Crystal record: PbGaAlO4 (P4/nbm)

This crystal was derived from SrGaAlS4 (P4/nbm; itself a constructed crystal) by replacing Sr by Pb, then replacing S by O.

The geometry is from HSE06 (our DFT code, 420 eV cutoff) under symmetry constraints. Values from r2SCAN (our DFT code) and the machine-learned potential MACE-MPA-0 follow a separate relaxation.

Computing times, on virtual CPUs of a shared AMD EPYC server
Method | k-points | One run
HSE06 (our DFT code) | 4×4×5 | 62 s on 2 CPUs
r2SCAN (our DFT code) | 4×4×5 | 43 s on 1 CPU
revTPSS (VASP) | 4×4×5 | not given
mTASK (VASP) | 4×4×5 | not given
B3LYP (our DFT code) | 3×3×3 | 64 s on 1 CPU
MACE-MPA-0 | n/a | under 1 s on 1 CPU
One run is the wall time to compute the 14-atom cell from scratch, at fixed geometry with those k-points, plus any analysis of its bands, orbitals and charges, which differs between methods. Semilocal runs correct the energies, forces and stresses of B3LYP (our DFT code) for a coarse k-mesh, and a single run's time leaves them out.

A machine-learned potential finds that this structure, once disturbed, distorts and gains at least 21 meV per atom. Spin-orbit coupling is left out of the properties listed below, though the crystal holds Pb.

The crystal is tetragonal (P4/nbm). Its primitive cell in POSCAR format:
PbGaAlO4
1.0
6.3705 0 0
0 6.3705 0
0 0 5.1049
Al O Ga Pb
2 8 2 2
Direct
0.5 0 0
0 0.5 0
0.8556 0.6444 0.2334
0.6444 0.8556 0.7666
0.3556 0.8556 0.2334
0.1444 0.6444 0.7666
0.1444 0.3556 0.2334
0.3556 0.1444 0.7666
0.6444 0.1444 0.2334
0.8556 0.3556 0.7666
0.5 0 0.5
0 0.5 0.5
0 0 0
0.5 0.5 0

Property | HSE06 | r2SCAN | MACE-MPA-0
Band gap (eV) | 3.61 | 2.86 | n/a
Formation energy (eV/atom) | −1.898 | −2.037 | −2.023
Volume per atom (Å³) | 14.80 | 14.68 | 15.29
Bulk modulus (GPa) | n/a | n/a | 64
Harmonic-mean electron mass (m_e) | n/a | 0.707 | n/a

In HSE06 the gap is direct. mTASK in the program VASP disagrees on the harmonic-mean electron mass, giving 0.433 m_e.

At 0 K, HSE06 finds it unstable, with imaginary vibration at the zone centre (down to 79i cm⁻¹).